Relaxed structures: R3m RbIO3(11-20) on I41/amd ScVO4(100)

3 cells of RbIO3(11-20) on 2 of ScVO4(100), with [1-102] along [001]; the film is strained by +1.1% and −3.3% in the plane and +1.1% along its normal. The learned potential PET-MAD placed the film on the substrate, for up to three pairs of terminations. DFT then relaxed up to 6 Å on each side of the interface, with the rest of the substrate held and the rest of the film rigid, and the same atoms of each slab alone.

The interface (18 I, 150 O, 18 Rb, 24 Sc and 24 V atoms), relaxed in r2SCAN+rVV10:
234
Lattice="6.1175 0 0 0 13.5497 0 0 0 51.84" pbc="T T F"
O 5.814 -0.001 6.575
O 4.899 3.384 6.572
O 5.814 6.774 6.575
O 4.899 10.158 6.572
O 3.472 1.291 7.675
O 1.122 2.09 7.672
V 6.099 3.385 7.72
O 1.123 4.68 7.669
O 3.473 5.478 7.671
V 4.614 6.772 7.723
O 3.472 8.066 7.675
O 1.122 8.865 7.672
V 6.099 10.16 7.72
O 1.123 11.454 7.669
O 3.473 12.252 7.671
V 4.614 13.546 7.723
Sc 3.128 3.385 7.895
Sc 1.468 6.772 7.893
Sc 3.128 10.159 7.895
Sc 1.468 13.546 7.893
O 5.047 3.386 9.103
O 5.665 6.769 9.105
O 5.047 10.161 9.103
O 5.665 13.544 9.105
O 2.638 3.387 9.89
O 1.953 6.771 9.891
O 2.638 10.162 9.89
O 1.953 13.546 9.891
V 3.06 0 11.194
Sc 6.102 -0.001 11.169
O 4.147 1.305 11.192
O 0.444 2.082 11.193
V 1.531 3.386 11.193
Sc 4.611 3.388 11.167
O 0.441 4.69 11.194
O 4.147 5.47 11.197
V 3.06 6.775 11.194
Sc 6.102 6.774 11.169
O 4.147 8.08 11.192
O 0.444 8.857 11.193
V 1.531 10.161 11.193
Sc 4.611 10.163 11.167
O 0.441 11.465 11.194
O 4.147 12.244 11.197
O 1.966 0 12.49
O 2.622 3.387 12.49
O 1.966 6.775 12.49
O 2.622 10.162 12.49
O 5.681 0 13.261
O 5.025 3.387 13.261
O 5.681 6.775 13.261
O 5.025 10.162 13.261
Sc 1.529 0 14.569
V 4.588 0 14.569
O 3.495 1.309 14.569
O 1.093 2.079 14.569
V 0 3.387 14.569
Sc 3.059 3.387 14.569
O 1.093 4.696 14.569
O 3.495 5.466 14.569
Sc 1.529 6.775 14.569
V 4.588 6.775 14.569
O 3.495 8.084 14.569
O 1.093 8.854 14.569
V 0 10.162 14.569
Sc 3.059 10.162 14.569
O 1.093 11.471 14.569
O 3.495 12.241 14.569
O 5.681 0 15.878
O 5.025 3.387 15.878
O 5.681 6.775 15.878
O 5.025 10.162 15.878
O 1.966 0 16.648
O 2.622 3.387 16.648
O 1.966 6.775 16.648
O 2.622 10.162 16.648
Sc 0 0 17.957
V 3.059 0 17.957
O 4.152 1.309 17.957
O 0.436 2.079 17.957
V 1.529 3.387 17.957
Sc 4.588 3.387 17.957
O 0.436 4.696 17.957
O 4.152 5.466 17.957
Sc 0 6.775 17.957
V 3.059 6.775 17.957
O 4.152 8.084 17.957
O 0.436 8.854 17.957
V 1.529 10.162 17.957
Sc 4.588 10.162 17.957
O 0.436 11.471 17.957
O 4.152 12.241 17.957
O 1.966 0 19.265
O 2.622 3.387 19.265
O 1.966 6.775 19.265
O 2.622 10.162 19.265
O 5.681 0 20.035
O 5.025 3.387 20.035
O 5.681 6.775 20.035
O 5.025 10.162 20.035
Sc 1.517 0.002 21.319
V 4.572 0.003 21.315
O 3.506 1.318 21.302
O 1.098 2.093 21.334
V 0 3.393 21.341
O 1.083 4.705 21.347
O 3.494 8.073 21.343
O 1.083 8.845 21.334
Sc 3.066 10.148 21.341
V 0.002 10.159 21.34
O 1.094 11.466 21.337
O 3.507 12.237 21.315
Sc 3.055 3.401 21.351
O 3.497 5.471 21.351
Sc 1.544 6.778 21.367
V 4.595 6.774 21.351
O 5.715 0.018 22.59
O 5.027 3.389 22.649
O 5.029 10.149 22.646
O 5.652 6.777 22.684
O 2.05 0.035 23.344
O 2.638 3.436 23.43
O 2.627 10.088 23.396
O 1.927 6.779 23.46
O 0.471 11.498 24.543
Sc 6.114 0.001 24.556
O 0.46 2.069 24.587
V 1.544 3.376 24.74
Sc 4.599 3.377 24.725
V 1.545 10.184 24.709
Sc 4.6 10.175 24.729
O 4.152 12.261 24.711
V 3.012 13.547 24.746
O 4.169 1.274 24.813
O 4.136 5.459 24.803
V 3.026 6.778 24.769
Sc 6.064 6.788 24.792
O 4.142 8.089 24.787
O 0.431 4.688 24.86
O 0.421 8.88 24.87
O 1.753 13.538 25.882
O 2.625 3.297 26.037
O 2.639 10.284 25.988
O 1.993 6.792 26.09
O 5.31 10.68 26.739
O 5.279 2.971 26.757
O 5.537 6.794 26.933
O 4.184 13.014 27.812
I 4.139 11.216 28.038
I 4.092 2.514 28.07
Rb 1.016 4.654 28.138
Rb 1.047 8.936 28.119
I 4.178 6.821 28.164
O 3.947 8.599 28.362
Rb 0.969 13.426 28.428
O 3.768 4.187 28.652
O 5.302 2.015 29.326
O 5.285 11.106 29.448
O 5.236 6.547 29.605
O 2.221 6.674 29.94
O 2.261 1.963 29.956
O 2.219 11.187 29.965
I 1.099 2.229 31.329
O 0.944 4.038 31.299
Rb 4.046 8.989 31.349
Rb 4.051 13.486 31.314
Rb 4.063 4.476 31.445
I 1.081 6.772 31.35
O 0.869 8.577 31.409
I 1.063 11.265 31.366
O 0.835 13.071 31.428
O 2.276 2.051 32.706
O 2.276 6.568 32.706
O 2.276 11.085 32.706
O 5.334 2.057 33.225
O 5.334 6.573 33.225
O 5.334 11.09 33.225
I 4.11 2.29 34.562
O 3.796 4.1 34.561
Rb 0.952 4.481 34.563
I 4.11 6.807 34.562
O 3.796 8.616 34.561
Rb 0.952 8.997 34.563
I 4.11 11.323 34.562
O 3.796 13.133 34.561
Rb 0.952 13.514 34.563
O 5.334 2.051 35.898
O 5.334 6.568 35.898
O 5.334 11.085 35.898
O 2.275 2.057 36.416
O 2.275 6.573 36.416
O 2.275 11.09 36.416
I 1.051 2.29 37.753
O 0.737 4.1 37.752
Rb 4.011 4.481 37.754
I 1.051 6.807 37.753
O 0.737 8.616 37.752
Rb 4.011 8.997 37.754
I 1.051 11.323 37.753
O 0.737 13.133 37.752
Rb 4.011 13.514 37.754
O 2.276 2.051 39.089
O 2.276 6.568 39.089
O 2.276 11.085 39.089
O 5.334 2.057 39.607
O 5.334 6.573 39.607
O 5.334 11.09 39.607
O 3.899 4.061 40.929
Rb 0.929 4.428 40.935
O 3.899 8.577 40.929
Rb 0.929 8.945 40.935
O 3.899 13.094 40.929
Rb 0.929 13.461 40.935
I 4.099 2.237 40.954
I 4.099 6.754 40.954
I 4.099 11.27 40.954
O 5.2 2.104 42.413
O 5.2 6.62 42.413
O 5.2 11.137 42.413
O 2.054 2.032 42.575
O 2.054 6.549 42.575
O 2.054 11.065 42.575
Rb 4.058 4.486 44.029
Rb 4.058 9.002 44.029
Rb 4.058 13.519 44.029
O 0.886 4.093 44.087
O 0.886 8.609 44.087
O 0.886 13.126 44.087
I 1.204 2.29 44.175
I 1.204 6.806 44.175
I 1.204 11.323 44.175
O 2.649 2.229 45.265
O 2.649 6.746 45.265
O 2.649 11.263 45.265

The strained slab of R3m RbIO3(11-20) alone (18 I, 54 O and 18 Rb atoms), relaxed in r2SCAN+rVV10:
90
Lattice="6.1175 0 0 0 13.5497 0 0 0 32" pbc="T T F"
O 5.724 2.208 6.911
O 5.725 6.724 6.914
O 5.724 11.24 6.912
I 4.291 2.292 7.989
I 4.291 6.808 7.99
I 4.291 11.325 7.989
O 3.996 4.087 8.067
Rb 1.044 4.471 8.123
O 3.996 8.604 8.067
Rb 1.044 8.989 8.122
O 3.995 13.12 8.063
Rb 1.043 13.505 8.121
O 5.134 2.045 9.576
O 5.133 6.563 9.578
O 5.133 11.082 9.577
O 2.171 2.092 9.76
O 2.17 6.609 9.759
O 2.17 11.127 9.759
I 1.076 2.229 11.207
O 0.884 4.038 11.225
Rb 4.027 4.424 11.232
I 1.076 6.746 11.207
O 0.884 8.555 11.225
Rb 4.028 8.942 11.232
I 1.076 11.262 11.207
O 0.884 13.072 11.226
Rb 4.027 13.458 11.232
O 2.298 2.053 12.547
O 2.298 6.569 12.547
O 2.298 11.086 12.547
O 5.356 2.058 13.066
O 5.356 6.575 13.066
O 5.356 11.091 13.066
I 4.132 2.291 14.403
O 3.819 4.101 14.402
Rb 0.975 4.482 14.404
I 4.132 6.808 14.403
O 3.819 8.617 14.402
Rb 0.975 8.998 14.404
I 4.132 11.325 14.403
O 3.819 13.134 14.402
Rb 0.975 13.515 14.404
O 5.357 2.053 15.739
O 5.357 6.569 15.739
O 5.357 11.086 15.739
O 2.297 2.058 16.257
O 2.297 6.575 16.257
O 2.297 11.091 16.257
I 1.074 2.291 17.594
O 0.76 4.101 17.593
Rb 4.033 4.482 17.595
I 1.074 6.808 17.594
O 0.76 8.617 17.593
Rb 4.033 8.998 17.595
I 1.074 11.325 17.594
O 0.76 13.134 17.593
Rb 4.033 13.515 17.595
O 2.298 2.053 18.93
O 2.298 6.569 18.93
O 2.298 11.086 18.93
O 5.356 2.058 19.448
O 5.356 6.575 19.448
O 5.356 11.091 19.448
I 4.121 2.238 20.795
O 3.921 4.062 20.77
Rb 0.951 4.429 20.776
I 4.121 6.755 20.795
O 3.921 8.578 20.77
Rb 0.951 8.946 20.776
I 4.121 11.271 20.795
O 3.921 13.095 20.77
Rb 0.951 13.462 20.776
O 5.222 2.105 22.254
O 5.222 6.621 22.254
O 5.222 11.138 22.254
O 2.076 2.033 22.416
O 2.076 6.55 22.416
O 2.076 11.066 22.416
O 0.908 4.094 23.928
Rb 4.08 4.487 23.87
O 0.908 8.611 23.928
Rb 4.08 9.003 23.87
O 0.908 13.127 23.928
Rb 4.08 13.52 23.87
I 1.227 2.291 24.016
I 1.227 6.808 24.016
I 1.227 11.324 24.016
O 2.671 2.231 25.107
O 2.671 6.747 25.107
O 2.671 11.264 25.107
